Relaxed surfaces of HfLa3N4 (R-3m)

Miller indices refer to the conventional cell with roughly a = 3.5 Å, c = 36.5 Å. A slab's termination, or an adsorbate's site, needn't be the most stable one. Unless it was free, the lattice is the bulk crystal's, which may come from another functional.

A (01-18) slab with La4N2 beyond the crystal's formula (8 Hf, 28 La and 34 N atoms), relaxed in r2SCAN:
70
Lattice="3.5316 0 0 0 29.198 0 0 0 26.1994" pbc="T T F"
La 1.766 16.578 7.678
N 0 15.013 7.833
La 1.766 28.081 7.777
N 0 0.414 7.906
La 1.766 2.511 7.858
La 1.766 12.946 7.953
N 0 4.341 8.051
La 1.766 6.164 8.089
N 0 10.946 8.254
N 0 8.003 8.495
Hf 1.766 9.505 8.562
N 1.766 17.103 10.003
N 1.766 27.704 10.131
N 1.766 2.385 10.22
N 1.766 13.238 10.29
La 0 0.467 10.439
La 0 15.154 10.419
La 0 4.247 10.513
La 0 18.969 10.516
La 0 25.797 10.492
N 1.766 9.374 10.596
N 1.766 6.302 10.698
Hf 0 7.768 10.72
La 0 11.431 10.705
N 1.766 23.777 10.867
N 1.766 20.823 11.002
Hf 0 22.33 11.076
La 1.766 2.415 12.935
N 0 15.25 12.938
N 0 26.065 12.949
Hf 1.766 6.145 13.018
N 0 7.586 12.988
La 1.766 17.098 13.007
N 0 4.537 13.106
La 1.766 13.355 13.1
N 0 22.174 13.093
La 1.766 27.954 13.1
La 1.766 9.612 13.193
N 0 19.124 13.211
Hf 1.766 20.565 13.181
N 0 0.645 13.251
N 0 11.461 13.261
La 1.766 24.295 13.264
Hf 0 4.38 15.123
N 1.766 5.887 15.197
N 1.766 2.933 15.333
La 0 15.279 15.494
Hf 0 18.943 15.479
N 1.766 20.409 15.501
N 1.766 17.337 15.604
La 0 0.913 15.708
La 0 7.741 15.683
La 0 22.463 15.687
La 0 11.556 15.781
La 0 26.244 15.76
N 1.766 13.472 15.909
N 1.766 24.325 15.979
N 1.766 28.204 16.069
N 1.766 9.607 16.196
Hf 1.766 17.205 17.638
N 0 18.708 17.704
N 0 15.765 17.945
La 1.766 20.546 18.111
N 0 22.37 18.148
La 1.766 13.765 18.246
La 1.766 24.2 18.341
N 0 26.296 18.294
N 0 11.698 18.366
La 1.766 27.827 18.422
La 1.766 10.132 18.521

A (01-18) slab (5 Hf, 15 La and 20 N atoms), relaxed in r2SCAN:
40
Lattice="3.5316 0 0 0 14.599 0 0 0 26.1994" pbc="T T F"
N 0 0.296 7.926
La 1.766 2.351 7.874
La 1.766 13.171 7.891
N 0 4.257 8.088
La 1.766 6.046 8.071
N 0 10.758 8.243
N 0 7.85 8.489
Hf 1.766 9.441 8.52
N 1.766 2.385 10.265
N 1.766 13.185 10.282
La 0 0.508 10.435
La 0 4.192 10.559
N 1.766 9.308 10.559
La 0 11.428 10.615
N 1.766 6.233 10.739
Hf 0 7.68 10.72
N 0 7.56 12.93
N 0 0.676 13.031
La 1.766 2.491 13.055
Hf 1.766 6.056 13.1
La 1.766 9.62 13.144
La 1.766 13.355 13.1
N 0 11.435 13.169
N 0 4.551 13.27
Hf 0 4.431 15.48
N 1.766 5.878 15.461
La 0 0.684 15.584
N 1.766 2.804 15.64
La 0 7.919 15.641
La 0 11.603 15.765
N 1.766 9.726 15.934
N 1.766 13.525 15.918
Hf 1.766 2.671 17.679
N 0 4.262 17.71
N 0 1.353 17.957
La 1.766 6.066 18.128
N 0 7.854 18.111
La 1.766 9.76 18.325
N 0 11.815 18.273
La 1.766 13.54 18.308

A (01-18) slab with La6N4 beyond the crystal's formula (8 Hf, 30 La and 36 N atoms), relaxed in r2SCAN:
74
Lattice="3.5316 0 0 0 29.198 0 0 0 26.1994" pbc="T T F"
La 1.766 2.424 7.784
La 1.766 27.974 7.766
N 0 0.323 7.858
La 1.766 6.125 7.91
La 1.766 13.396 7.881
N 0 4.293 7.951
N 0 15.107 7.975
La 1.766 17.153 8.014
N 0 10.851 8.156
N 0 19.199 8.217
N 0 7.932 8.314
Hf 1.766 9.554 8.376
La 1.766 20.82 8.359
N 1.766 2.326 10.135
N 1.766 27.647 10.116
N 1.766 13.288 10.257
La 0 0.418 10.394
La 0 4.211 10.395
N 1.766 9.367 10.41
N 1.766 17.076 10.368
N 1.766 6.279 10.495
Hf 0 7.742 10.52
La 0 11.515 10.524
La 0 15.219 10.499
La 0 25.749 10.524
La 0 18.943 10.745
N 1.766 23.741 10.94
N 1.766 20.805 11.122
Hf 0 22.314 11.18
N 0 7.601 12.719
La 1.766 2.409 12.858
Hf 1.766 6.115 12.861
N 0 4.577 12.956
La 1.766 9.625 13.016
N 0 26.06 12.994
N 0 11.43 13.082
La 1.766 13.355 13.1
N 0 15.281 13.117
La 1.766 27.954 13.1
N 0 0.65 13.206
La 1.766 17.086 13.183
N 0 22.134 13.243
Hf 1.766 20.596 13.338
La 1.766 24.301 13.341
N 0 19.109 13.481
Hf 0 4.397 15.02
N 1.766 5.905 15.077
N 1.766 2.969 15.259
La 0 7.767 15.454
La 0 0.961 15.675
La 0 11.492 15.701
La 0 15.196 15.676
Hf 0 18.969 15.68
N 1.766 20.431 15.705
N 1.766 9.634 15.831
N 1.766 17.343 15.79
La 0 22.5 15.804
La 0 26.292 15.806
N 1.766 13.423 15.943
N 1.766 24.384 16.064
N 1.766 28.261 16.083
La 1.766 5.891 17.841
Hf 1.766 17.156 17.823
N 0 18.779 17.886
N 0 7.511 17.983
N 0 15.86 18.043
La 1.766 9.558 18.185
N 0 11.603 18.225
N 0 22.417 18.249
La 1.766 13.315 18.319
La 1.766 20.586 18.289
N 0 26.387 18.342
La 1.766 24.286 18.415
La 1.766 27.934 18.434

A (01-18) slab with HfLa3N2 beyond the crystal's formula (10 Hf, 30 La and 38 N atoms), relaxed in r2SCAN:
78
Lattice="3.5316 0 0 0 29.198 0 0 0 26.1994" pbc="T T F"
La 1.766 16.91 7.838
La 1.766 2.477 7.937
La 1.766 13.146 7.865
N 0 14.838 7.909
La 1.766 28.017 7.913
N 0 0.405 7.98
N 0 18.762 8.01
N 0 4.318 8.136
La 1.766 6.108 8.085
La 1.766 20.5 8.133
N 0 10.784 8.24
N 0 7.89 8.492
Hf 1.766 9.474 8.519
N 0 22.592 8.454
Hf 1.766 23.756 8.6
N 1.766 2.439 10.305
N 1.766 13.174 10.279
N 1.766 16.943 10.256
N 1.766 27.865 10.313
La 0 15.094 10.412
La 0 0.582 10.541
La 0 26.058 10.531
La 0 4.26 10.618
N 1.766 9.339 10.557
La 0 11.445 10.623
La 0 18.757 10.551
N 1.766 23.784 10.596
N 1.766 6.284 10.727
Hf 0 7.727 10.723
N 1.766 20.749 10.8
Hf 0 22.176 10.795
N 0 7.621 12.927
N 0 22.115 12.948
N 0 15.258 13.023
La 1.766 17.062 13.031
N 0 26.019 13.029
La 1.766 2.519 13.131
Hf 1.766 6.123 13.109
La 1.766 13.355 13.1
Hf 1.766 20.587 13.091
La 1.766 24.192 13.069
La 1.766 27.954 13.1
N 0 0.692 13.171
La 1.766 9.648 13.168
N 0 11.452 13.176
N 0 4.596 13.251
N 0 19.09 13.273
Hf 0 4.534 15.405
N 1.766 5.961 15.4
Hf 0 18.984 15.477
N 1.766 20.427 15.473
N 1.766 2.926 15.604
La 0 7.954 15.649
La 0 15.265 15.576
N 1.766 17.371 15.643
La 0 22.451 15.581
La 0 0.652 15.668
La 0 26.129 15.658
La 0 11.617 15.787
N 1.766 9.768 15.943
N 1.766 13.537 15.92
N 1.766 24.271 15.894
N 1.766 28.044 15.887
Hf 1.766 2.954 17.599
N 0 4.119 17.745
Hf 1.766 17.236 17.68
N 0 18.82 17.708
N 0 15.926 17.96
La 1.766 6.211 18.066
La 1.766 20.603 18.114
N 0 22.393 18.064
N 0 7.948 18.19
N 0 26.306 18.219
N 0 11.873 18.291
La 1.766 13.564 18.334
La 1.766 24.233 18.262
La 1.766 27.892 18.287
La 1.766 9.801 18.361

A (01-18) slab with HfLa3N2 beyond the crystal's formula (10 Hf, 30 La and 38 N atoms), relaxed in r2SCAN:
78
Lattice="7.0632 0 0 0 14.599 0 0 0 26.1994" pbc="T T F"
N 0 0.265 7.933
N 3.532 0.363 7.942
La 1.769 2.393 7.895
La 5.294 2.393 7.895
La 1.761 13.28 7.88
La 5.303 13.28 7.88
N 3.532 4.227 8.065
N 0 4.272 8.103
La 1.782 6.006 8.106
La 5.281 6.006 8.106
N 0 10.734 8.278
N 0 7.89 8.485
N 3.532 7.982 8.496
Hf 1.602 9.313 8.54
Hf 5.461 9.313 8.54
N 1.759 2.389 10.285
N 5.304 2.389 10.285
N 1.789 13.206 10.289
N 5.275 13.206 10.289
La 0 0.528 10.485
La 3.532 0.534 10.468
La 0 4.193 10.594
La 3.532 4.22 10.586
N 1.732 9.273 10.569
N 5.331 9.273 10.569
La 3.532 11.434 10.591
La 0 11.464 10.596
Hf 3.532 7.7 10.705
N 1.754 6.217 10.752
N 5.309 6.217 10.752
Hf 0 7.647 10.798
N 3.532 7.564 12.927
N 3.532 0.68 13.05
N 0 7.567 12.956
N 0 0.673 13.137
La 1.768 2.494 13.08
La 5.295 2.494 13.08
Hf 1.766 6.056 13.1
Hf 5.297 6.056 13.1
La 1.763 9.618 13.119
La 5.3 9.618 13.119
N 0 11.432 13.15
N 3.532 11.439 13.063
La 1.766 13.355 13.1
La 5.297 13.355 13.1
N 3.532 4.545 13.243
N 0 4.547 13.272
Hf 3.532 4.464 15.402
N 1.778 5.894 15.447
N 5.286 5.894 15.447
Hf 0 4.411 15.494
La 3.532 0.648 15.604
La 0 0.677 15.609
N 1.8 2.838 15.631
N 5.263 2.838 15.631
La 0 7.891 15.613
La 3.532 7.918 15.605
La 0 11.578 15.732
La 3.532 11.584 15.714
N 1.772 9.723 15.914
N 5.291 9.723 15.914
N 1.743 13.505 15.91
N 5.32 13.505 15.91
Hf 1.929 2.799 17.659
Hf 5.134 2.799 17.659
N 0 4.13 17.704
N 3.532 4.221 17.715
N 3.532 1.378 17.922
La 1.749 6.106 18.093
La 5.314 6.106 18.093
N 3.532 7.839 18.096
N 0 7.884 18.134
La 1.762 9.719 18.304
La 5.301 9.719 18.304
N 0 11.748 18.258
N 3.532 11.846 18.266
La 1.771 13.431 18.32
La 5.292 13.431 18.32

A (01-18) slab with La4N2 beyond the crystal's formula (4 Hf, 16 La and 18 N atoms), relaxed in r2SCAN:
38
Lattice="3.5316 0 0 0 14.599 0 0 0 28.4576" pbc="T T F"
La 1.766 2.266 7.655
N 0 4.001 7.697
La 1.766 5.738 7.671
N 1.766 1.965 9.951
N 1.766 5.955 9.994
La 0 3.996 10.261
La 0 14.59 10.309
La 0 7.866 10.425
N 1.766 12.623 10.707
N 1.766 9.687 10.917
Hf 0 11.179 10.973
N 0 0.302 12.749
La 1.766 2.165 12.796
N 0 4.08 12.767
La 1.766 5.936 12.834
N 0 11.043 13.006
N 0 7.977 13.086
Hf 1.766 9.437 13.096
La 1.766 13.13 13.142
La 0 4.108 15.316
Hf 0 7.801 15.361
N 1.766 9.261 15.372
N 1.766 6.195 15.452
La 0 11.302 15.624
La 0 0.474 15.661
N 1.766 2.336 15.709
N 1.766 13.157 15.691
Hf 1.766 6.059 17.485
N 0 7.551 17.541
N 0 4.614 17.751
La 1.766 9.371 18.033
La 1.766 2.647 18.148
La 1.766 13.242 18.197
N 0 0.673 18.507
N 0 11.282 18.464
La 0 0.372 20.803
La 0 11.499 20.787
N 1.766 13.237 20.76
